Relaxed crystal structures

CaHfF6 (Fm-3m), relaxed in r2SCAN:
{"group": "Fm-3m", "cell": {"a": 8.505}, "sites": [["Ca", "4a", 0, 0, 0], ["Hf", "4b", 0.5, 0.5, 0.5], ["F", "24e", 0.2646, 0, 0]]}

MgHfF6 (Fm-3m), relaxed in r2SCAN:
{"group": "Fm-3m", "cell": {"a": 7.954}, "sites": [["Mg", "4a", 0, 0, 0], ["Hf", "4b", 0.5, 0.5, 0.5], ["F", "24e", 0.2486, 0, 0]]}

CaSiF6 (Fm-3m), relaxed in r2SCAN:
{"group": "Fm-3m", "cell": {"a": 7.867}, "sites": [["Ca", "4a", 0, 0, 0], ["Si", "4b", 0.5, 0.5, 0.5], ["F", "24e", 0.2852, 0, 0]]}

MgSiF6 (Fm-3m), relaxed in r2SCAN:
{"group": "Fm-3m", "cell": {"a": 7.315}, "sites": [["Mg", "4a", 0, 0, 0], ["Si", "4b", 0.5, 0.5, 0.5], ["F", "24e", 0.2694, 0, 0]]}

LuAlF6 (Fm-3m), relaxed in r2SCAN:
{"group": "Fm-3m", "cell": {"a": 7.862}, "sites": [["Lu", "4a", 0, 0, 0], ["Al", "4b", 0.5, 0.5, 0.5], ["F", "24e", 0.2706, 0, 0]]}

YAlF6 (Fm-3m), relaxed in r2SCAN:
{"group": "Fm-3m", "cell": {"a": 7.949}, "sites": [["Y", "4a", 0, 0, 0], ["Al", "4b", 0.5, 0.5, 0.5], ["F", "24e", 0.273, 0, 0]]}

BeSiF6 (Fm-3m), relaxed in r2SCAN:
{"group": "Fm-3m", "cell": {"a": 6.857}, "sites": [["Be", "4a", 0, 0, 0], ["Si", "4b", 0.5, 0.5, 0.5], ["F", "24e", 0.2543, 0, 0]]}

SrSiF6 (Fm-3m), relaxed in r2SCAN:
{"group": "Fm-3m", "cell": {"a": 8.198}, "sites": [["Sr", "4a", 0, 0, 0], ["Si", "4b", 0.5, 0.5, 0.5], ["F", "24e", 0.2936, 0, 0]]}

ScAlF6 (Fm-3m), relaxed in r2SCAN:
{"group": "Fm-3m", "cell": {"a": 7.626}, "sites": [["Sc", "4a", 0, 0, 0], ["Al", "4b", 0.5, 0.5, 0.5], ["F", "24e", 0.2637, 0, 0]]}

MgSiF6 (I4/m), relaxed in r2SCAN:
{"group": "I4/m", "cell": {"a": 5.104, "c": 7.316}, "sites": [["Mg", "2a", 0, 0, 0], ["Si", "2b", 0, 0, 0.5], ["F", "4e", 0, 0, 0.2694], ["F", "8h", 0.2272, 0.313, 0]]}
